Relaxed structures: Tl2ZnSiTe4

Films of Tl2ZnSiTe4 with (100) faces were cut to different thicknesses. Each has the bulk's composition, and bare surfaces. Indices refer to the conventional cell of the ordered crystal (I-42m). The in-plane lattice was held at the bulk's, and all atoms relaxed.

The (100) surface of Tl2ZnSiTe4 (I-42m), 4.2 Å film, relaxed in HSE06:
8
Lattice="6.8515 0 0 0 8.5623 0 0 0 15.8273" pbc="T T F"
Te 1.575 2.858 6.541
Te 5.276 5.704 6.541
Tl 0 0 7.914
Tl 3.426 0 7.914
Si 0 4.281 7.914
Zn 3.426 4.281 7.914
Te 5.276 2.858 9.286
Te 1.575 5.704 9.286

The (100) surface of Tl2ZnSiTe4 (I-42m), 4.2 Å film, relaxed in PBEsol:
8
Lattice="6.6959 0 0 0 8.3398 0 0 0 15.8273" pbc="T T F"
Te 1.56 2.756 6.511
Te 5.136 5.584 6.511
Tl 0 0 7.914
Tl 3.348 0 7.914
Si 0 4.17 7.914
Zn 3.348 4.17 7.914
Te 5.136 2.756 9.316
Te 1.56 5.584 9.316

The (100) surface of Tl2ZnSiTe4 (I-42m), 4.2 Å film, relaxed in r2SCAN:
8
Lattice="6.8253 0 0 0 8.5724 0 0 0 15.8273" pbc="T T F"
Te 1.582 2.859 6.538
Te 5.243 5.714 6.538
Tl 0 0 7.914
Tl 3.413 0 7.914
Si 0 4.286 7.914
Zn 3.413 4.286 7.914
Te 5.243 2.859 9.29
Te 1.582 5.714 9.29

The (100) surface of Tl2ZnSiTe4 (I-42m), 8.3 Å film, relaxed in HSE06:
16
Lattice="6.8515 0 0 0 8.5623 0 0 0 19.996" pbc="T T F"
Te 1.566 2.872 6.455
Te 5.285 5.69 6.455
Zn 3.426 4.281 7.728
Si 0 4.281 7.808
Tl 0 0 8.093
Tl 3.426 0 8.072
Te 5.266 2.904 9.256
Te 1.586 5.658 9.256
Te 1.84 1.377 10.74
Te 5.012 7.185 10.74
Tl 0 4.281 11.924
Tl 3.426 4.281 11.903
Si 3.426 0 12.188
Zn 0 0 12.268
Te 4.992 1.409 13.541
Te 1.859 7.153 13.541

The (100) surface of Tl2ZnSiTe4 (I-42m), 8.3 Å film, relaxed in PBEsol:
16
Lattice="6.6959 0 0 0 8.3398 0 0 0 19.996" pbc="T T F"
Te 1.556 2.767 6.517
Te 5.139 5.573 6.517
Zn 3.348 4.17 7.844
Si 0 4.17 7.897
Tl 3.348 0 8.034
Tl 0 0 8.063
Te 5.117 2.773 9.356
Te 1.579 5.567 9.356
Te 1.769 1.397 10.64
Te 4.927 6.943 10.64
Tl 3.348 4.17 11.933
Tl 0 4.17 11.962
Si 3.348 0 12.099
Zn 0 0 12.152
Te 4.904 1.403 13.479
Te 1.792 6.937 13.479

The (100) surface of Tl2ZnSiTe4 (I-42m), 8.3 Å film, relaxed in r2SCAN:
16
Lattice="6.8253 0 0 0 8.5724 0 0 0 19.996" pbc="T T F"
Te 1.576 2.875 6.446
Te 5.25 5.698 6.446
Zn 3.413 4.286 7.735
Si 0 4.286 7.799
Tl 0 0 8.077
Tl 3.413 0 8.073
Te 5.231 2.904 9.254
Te 1.595 5.668 9.254
Te 1.818 1.382 10.742
Te 5.007 7.19 10.742
Tl 0 4.286 11.923
Tl 3.413 4.286 11.92
Si 3.413 0 12.197
Zn 0 0 12.261
Te 4.988 1.411 13.55
Te 1.837 7.161 13.55

The (100) surface of Tl2ZnSiTe4 (I-42m), 12.5 Å film, relaxed in HSE06:
24
Lattice="6.8515 0 0 0 8.5623 0 0 0 24.1647" pbc="T T F"
Te 1.565 2.881 6.433
Te 5.286 5.682 6.433
Zn 3.426 4.281 7.726
Si 0 4.281 7.802
Tl 0 0 7.967
Tl 3.426 0 7.978
Te 5.261 2.887 9.222
Te 1.591 5.675 9.222
Te 1.841 1.391 10.678
Te 5.011 7.172 10.678
Zn 0 0 12.082
Si 3.426 0 12.082
Tl 0 4.281 12.082
Tl 3.426 4.281 12.082
Te 5.011 1.391 13.487
Te 1.841 7.172 13.487
Te 1.591 2.887 14.943
Te 5.261 5.675 14.943
Tl 0 0 16.198
Tl 3.426 0 16.187
Si 0 4.281 16.363
Zn 3.426 4.281 16.439
Te 5.286 2.881 17.732
Te 1.565 5.682 17.732

The (100) surface of Tl2ZnSiTe4 (I-42m), 12.5 Å film, relaxed in PBEsol:
24
Lattice="6.6959 0 0 0 8.3398 0 0 0 24.1647" pbc="T T F"
Te 1.551 2.773 6.535
Te 5.144 5.567 6.535
Si 0 4.17 7.928
Zn 3.348 4.17 7.862
Tl 0 0 8.045
Tl 3.348 0 8.024
Te 5.109 2.757 9.356
Te 1.587 5.583 9.356
Te 1.769 1.403 10.655
Te 4.927 6.937 10.655
Zn 0 0 12.082
Si 3.348 0 12.082
Tl 0 4.17 12.082
Tl 3.348 4.17 12.082
Te 4.927 1.403 13.51
Te 1.769 6.937 13.51
Te 1.587 2.757 14.809
Te 5.109 5.583 14.809
Tl 0 0 16.12
Tl 3.348 0 16.14
Si 0 4.17 16.237
Zn 3.348 4.17 16.302
Te 5.144 2.773 17.63
Te 1.551 5.567 17.63

The (100) surface of Tl2ZnSiTe4 (I-42m), 12.5 Å film, relaxed in r2SCAN:
24
Lattice="6.8253 0 0 0 8.5724 0 0 0 24.1647" pbc="T T F"
Te 1.574 2.884 6.421
Te 5.251 5.689 6.421
Zn 3.413 4.286 7.728
Si 0 4.286 7.791
Tl 0 0 7.957
Tl 3.413 0 7.973
Te 5.227 2.888 9.217
Te 1.599 5.685 9.217
Te 1.818 1.395 10.674
Te 5.007 7.178 10.674
Zn 0 0 12.082
Si 3.413 0 12.082
Tl 0 4.286 12.082
Tl 3.413 4.286 12.082
Te 5.007 1.395 13.491
Te 1.818 7.178 13.491
Te 1.599 2.888 14.947
Te 5.227 5.685 14.947
Tl 0 0 16.208
Tl 3.413 0 16.192
Si 0 4.286 16.374
Zn 3.413 4.286 16.437
Te 5.251 2.884 17.744
Te 1.574 5.689 17.744

The (100) surface of Tl2ZnSiTe4 (I-42m), 16.7 Å film, relaxed in HSE06:
32
Lattice="6.8515 0 0 0 8.5623 0 0 0 28.3335" pbc="T T F"
Te 1.564 2.875 6.365
Te 5.288 5.687 6.365
Zn 3.426 4.281 7.648
Si 0 4.281 7.73
Tl 0 0 7.921
Tl 3.426 0 7.934
Te 5.261 2.889 9.152
Te 1.59 5.673 9.152
Te 1.839 1.38 10.636
Te 5.012 7.183 10.636
Tl 3.426 4.281 11.905
Tl 0 4.281 12.018
Zn 0 0 12.069
Si 3.426 0 12.052
Te 5.01 1.403 13.435
Te 1.841 7.159 13.435
Te 1.584 2.878 14.899
Te 5.267 5.684 14.899
Tl 3.426 0 16.315
Si 0 4.281 16.281
Zn 3.426 4.281 16.265
Tl 0 0 16.429
Te 5.265 2.901 17.698
Te 1.587 5.661 17.698
Te 1.835 1.392 19.182
Te 5.016 7.171 19.182
Tl 0 4.281 20.4
Tl 3.426 4.281 20.413
Si 3.426 0 20.604
Zn 0 0 20.685
Te 4.989 1.406 21.968
Te 1.862 7.156 21.968

The (100) surface of Tl2ZnSiTe4 (I-42m), 16.7 Å film, relaxed in PBEsol:
32
Lattice="6.6959 0 0 0 8.3398 0 0 0 28.3335" pbc="T T F"
Te 1.552 2.769 6.53
Te 5.144 5.571 6.53
Si 0 4.17 7.919
Zn 3.348 4.17 7.856
Tl 0 0 8.045
Tl 3.348 0 8.035
Te 5.111 2.759 9.352
Te 1.585 5.58 9.352
Te 1.772 1.399 10.666
Te 4.924 6.941 10.666
Zn 0 0 12.094
Si 3.348 0 12.102
Tl 0 4.17 12.074
Tl 3.348 4.17 12.055
Te 4.932 1.417 13.501
Te 1.764 6.922 13.501
Te 1.584 2.753 14.832
Te 5.112 5.587 14.832
Si 0 4.17 16.231
Zn 3.348 4.17 16.239
Tl 0 0 16.279
Tl 3.348 0 16.26
Te 5.12 2.771 17.667
Te 1.576 5.569 17.667
Te 1.763 1.411 18.982
Te 4.933 6.929 18.982
Tl 0 4.17 20.299
Tl 3.348 4.17 20.289
Si 3.348 0 20.414
Zn 0 0 20.477
Te 4.9 1.401 21.803
Te 1.796 6.939 21.803

The (100) surface of Tl2ZnSiTe4 (I-42m), 16.7 Å film, relaxed in r2SCAN:
32
Lattice="6.8253 0 0 0 8.5724 0 0 0 28.3335" pbc="T T F"
Te 1.573 2.878 6.354
Te 5.252 5.694 6.354
Si 0 4.286 7.718
Zn 3.413 4.286 7.653
Tl 0 0 7.906
Tl 3.413 0 7.931
Te 5.227 2.889 9.147
Te 1.598 5.683 9.147
Te 1.818 1.385 10.633
Te 5.007 7.188 10.633
Tl 3.413 4.286 11.935
Tl 0 4.286 12.003
Zn 0 0 12.063
Si 3.413 0 12.056
Te 5.008 1.407 13.44
Te 1.817 7.166 13.44
Te 1.596 2.879 14.893
Te 5.23 5.693 14.893
Tl 3.413 0 16.331
Si 0 4.286 16.278
Zn 3.413 4.286 16.27
Tl 0 0 16.399
Te 5.231 2.901 17.7
Te 1.595 5.671 17.7
Te 1.815 1.397 19.186
Te 5.011 7.176 19.186
Tl 0 4.286 20.402
Tl 3.413 4.286 20.427
Si 3.413 0 20.615
Zn 0 0 20.681
Te 4.986 1.408 21.98
Te 1.839 7.164 21.98
